Relaxed crystal structures

Sc2B3H (R-3m), relaxed in r2SCAN:
{"group": "R-3m", "cell": {"a": 3.166, "c": 40.285}, "sites": [["Sc", "6c", 0, 0, 0.0436], ["Sc", "6c", 0, 0, 0.1309], ["B", "6c", 0, 0, 0.3333], ["B", "6c", 0, 0, 0.4211], ["B", "6c", 0, 0, 0.2465], ["H", "6c", 0, 0, 0.1818]]}

ScRhH4 (Cmcm), relaxed in r2SCAN:
{"group": "Cmcm", "cell": {"a": 3.538, "b": 11.878, "c": 4.682}, "sites": [["Sc", "4c", 0, 0.148, 0.25], ["Rh", "4c", 0, 0.3973, 0.25], ["H", "4c", 0, 0.8992, 0.25], ["H", "8f", 0, 0.3042, 0.5283], ["H", "4b", 0, 0.5, 0]]}

Sc2TiB4H2 (R-3m), relaxed in r2SCAN:
{"group": "R-3m", "cell": {"a": 3.114, "c": 29.094}, "sites": [["Ti", "3a", 0, 0, 0], ["Sc", "6c", 0, 0, 0.1157], ["B", "6c", 0, 0, 0.389], ["B", "6c", 0, 0, 0.2791], ["H", "6c", 0, 0, 0.1869]]}

Sc2ZrB4H2 (R-3m), relaxed in r2SCAN:
{"group": "R-3m", "cell": {"a": 3.178, "c": 29.934}, "sites": [["Zr", "3a", 0, 0, 0], ["Sc", "6c", 0, 0, 0.1181], ["B", "6c", 0, 0, 0.3937], ["B", "6c", 0, 0, 0.2744], ["H", "6c", 0, 0, 0.1867]]}

Sc2B3H (Cmcm), relaxed in r2SCAN:
{"group": "Cmcm", "cell": {"a": 3.503, "b": 21.354, "c": 3.156}, "sites": [["Sc", "4c", 0, 0.4364, 0.25], ["Sc", "4c", 0, 0.6962, 0.25], ["B", "4c", 0, 0.0208, 0.25], ["B", "4c", 0, 0.1067, 0.25], ["B", "4c", 0, 0.8572, 0.25], ["H", "4c", 0, 0.2471, 0.25]]}

Sc2B3H (R-3m), relaxed in r2SCAN:
{"group": "R-3m", "cell": {"a": 3.169, "c": 80.375}, "sites": [["Sc", "3a", 0, 0, 0], ["Sc", "6c", 0, 0, 0.0437], ["Sc", "6c", 0, 0, 0.0874], ["Sc", "6c", 0, 0, 0.1311], ["Sc", "3b", 0, 0, 0.5], ["B", "6c", 0, 0, 0.3552], ["B", "6c", 0, 0, 0.3115], ["B", "6c", 0, 0, 0.3989], ["B", "6c", 0, 0, 0.2678], ["B", "6c", 0, 0, 0.4425], ["B", "6c", 0, 0, 0.2238], ["H", "6c", 0, 0, 0.1571], ["H", "6c", 0, 0, 0.4748]]}
